Relaxed crystal structures

TlClO2 (P-421m), relaxed in r2SCAN+rVV10:
{"group": "P-42_1m", "cell": {"a": 6.283, "c": 3.605}, "sites": [["Tl", "2a", 0, 0, 0], ["Cl", "2c", 0, 0.5, 0.6783], ["O", "4e", 0.1474, 0.6474, 0.4362]]}

PaO2F (Cmcm), relaxed in r2SCAN+rVV10:
{"group": "Cmcm", "cell": {"a": 4.129, "b": 14.614, "c": 3.895}, "sites": [["Pa", "4c", 0, 0.1123, 0.25], ["O", "4c", 0, 0.601, 0.25], ["O", "4c", 0, 0.9529, 0.25], ["F", "4c", 0, 0.7841, 0.25]]}

PaO2F (P-3m1), relaxed in r2SCAN+rVV10:
{"group": "P-3m1", "cell": {"a": 3.862, "c": 8.715}, "sites": [["Pa", "2d", "1/3", "2/3", 0.1809], ["F", "2d", "1/3", "2/3", 0.4126], ["O", "2d", "1/3", "2/3", 0.9168], ["O", "2c", 0, 0, 0.2244]]}

TaO2F (P21/c), relaxed in r2SCAN+rVV10:
{"group": "P2_1/c", "cell": {"a": 7.451, "b": 4.76, "c": 5.586, "beta": 98.25}, "sites": [["Ta", "4e", 0.1858, -0.0033, 0.2049], ["F", "4e", 0.3924, 0.2104, 0.1832], ["O", "4e", 0.2528, 0.7865, 0.4789], ["O", "4e", 0.0658, 0.1925, 0.867]]}

PaO2F (P21/c), relaxed in r2SCAN+rVV10:
{"group": "P2_1/c", "cell": {"a": 7.455, "b": 5.117, "c": 5.91, "beta": 107.57}, "sites": [["Pa", "4e", 0.2247, 1.02, 0.2402], ["F", "4e", 0.4354, 0.2565, 0.0879], ["O", "4e", 0.2487, 0.8097, 0.5476], ["O", "4e", 0.0776, 0.1702, 0.8758]]}

TaO2F (Pc), relaxed in r2SCAN+rVV10:
{"group": "Pc", "cell": {"a": 7.21, "b": 5.606, "c": 5.149, "beta": 102.21}, "sites": [["Ta", "2a", 0.82, 0.337, 0.693], ["Ta", "2a", 0.1831, 0.8374, 0.7996], ["O", "2a", 0.6955, 0.405, 0.3494], ["O", "2a", 0.3081, 0.9049, 0.5307], ["F", "2a", 0.6718, 0.0989, 0.7948], ["F", "2a", 0.3309, 0.6005, -0.0059], ["O", "2a", 0.0149, 0.1256, 0.5985], ["O", "2a", 0.9884, 0.6258, 0.5902]]}

TaO2F (P3121), relaxed in r2SCAN+rVV10:
{"group": "P3_121", "cell": {"a": 5.542, "c": 6.686}, "sites": [["Ta", "3a", 0.367, 0, "1/3"], ["F", "3b", 0.8536, 0, "5/6"], ["O", "6c", 0.3458, 0.4901, 0.8158]]}

PaO2Cl (P-3m1), relaxed in r2SCAN:
{"group": "P-3m1", "cell": {"a": 3.85, "c": 10.459}, "sites": [["Pa", "2d", "1/3", "2/3", 0.1508], ["Cl", "2d", "1/3", "2/3", 0.6539], ["O", "2d", "1/3", "2/3", 0.9406], ["O", "2c", 0, 0, 0.1642]]}

PaO2Cl (P21/c), relaxed in r2SCAN:
{"group": "P2_1/c", "cell": {"a": 9.549, "b": 5.136, "c": 6.042, "beta": 89.16}, "sites": [["Pa", "4e", 0.1661, 0.0136, 0.1413], ["Cl", "4e", 0.3683, 0.1606, 0.8296], ["O", "4e", 0.1986, 0.8278, 0.4322], ["O", "4e", 0.0538, 0.1754, 0.8596]]}

TaO2Cl (P21/c), relaxed in r2SCAN:
{"group": "P2_1/c", "cell": {"a": 9.976, "b": 4.941, "c": 5.665, "beta": 99.18}, "sites": [["Ta", "4e", 0.134, 0.9959, 0.2199], ["Cl", "4e", 0.3553, 0.11, 0.2153], ["O", "4e", 0.1642, 0.8071, 0.4984], ["O", "4e", 0.0609, 0.1789, 0.8629]]}

TaO2F (P21/c), relaxed in r2SCAN+rVV10:
{"group": "P2_1/c", "cell": {"a": 7.612, "b": 4.725, "c": 5.608, "beta": 77.52}, "sites": [["Ta", "4e", 0.1849, 0.9958, 0.1132], ["F", "4e", 0.3848, 0.2259, 1.0004], ["O", "4e", 0.2555, 0.7758, 0.3461], ["O", "4e", 0.0622, 0.1997, 0.8405]]}

PaO2F (R-3m), relaxed in r2SCAN+rVV10:
{"group": "R-3m", "cell": {"a": 3.864, "c": 47.442}, "sites": [["Pa", "6c", 0, 0, 0.3736], ["Pa", "6c", 0, 0, 0.7736], ["F", "6c", 0, 0, 0.6749], ["F", "6c", 0, 0, 0.8162], ["O", "6c", 0, 0, 0.0351], ["O", "6c", 0, 0, 0.7266], ["O", "6c", 0, 0, 0.4213], ["O", "6c", 0, 0, 0.1146]]}
